Monoclinic AgAl2S3I from first principles

This crystal was built from AgGa2S3I (Cm; itself a constructed crystal) by replacing Ga by Al.

Method
We optimised the atoms and lattice with plane-wave HSE06 in our DFT code, keeping the symmetry. For comparison we relaxed it with r2SCAN (our DFT code) and r2SCAN+SOC (our DFT code).

Computing times, on virtual CPUs of a shared AMD EPYC server
Method | k-points | One run
HSE06 (our DFT code) | 6×6×3 | 81 s on 2 CPUs
r2SCAN (our DFT code) | 7×7×3 | 70 s on 1 CPU
r2SCAN+SOC (our DFT code) | 7×7×3 | 1.8 min on 1 CPU
TASK (GPAW) | 7×7×3 | not given
DD-r2SCANH (VASP) | 4×4×2 | not given
One run is the wall time to compute the 7-atom cell from scratch, at fixed geometry with those k-points, plus any analysis of its bands, orbitals and charges, which differs between methods. One run of DD-r2SCANH (VASP) leaves out the run for its permittivity. Semilocal runs correct the energies, forces and stresses of HSE06 (our DFT code) for a coarse k-mesh, and a single run's time leaves them out.

The formation energy's elemental references include the I2 molecule and the S8 molecule.

Structure
The crystal is monoclinic (Cm). Its primitive cell in POSCAR format:
AgAl2S3I
1.0
6.4317 -1.8731 0.0259
6.4317 1.8731 0.0259
-1.1261 0 7.2197
S Al Ag I
3 2 1 1
Direct
0.5613 0.5613 0.2513
0.3057 0.3057 0.4513
0.0358 0.0358 0.677
0.7371 0.7371 0.2928
0.4888 0.4888 0.5155
0.0009 0.0009 0.0081
0.7764 0.7764 0.9643

Ag has 1 I at 2.86 and 3 S at 2.53 to 2.62 Å.

Properties
Band gap (eV): HSE06 gives 2.87, r2SCAN gives 2.39, r2SCAN+SOC gives 2.35
Formation energy (eV/atom): HSE06 gives −0.952, r2SCAN gives −0.995, r2SCAN+SOC gives −0.992
Volume per atom (Å³): HSE06 gives 24.87, r2SCAN gives 24.63, r2SCAN+SOC gives 24.62
Harmonic-mean electron mass (m_e): r2SCAN gives 0.267, r2SCAN+SOC gives 0.267

The hybrid DD-r2SCANH in the program VASP disagrees on the band gap, giving 3.69 eV. WC in the program ABINIT disagrees on the band gap, giving 1.63 eV.

Stability
At 0 K, HSE06 finds no imaginary vibration at the zone centre.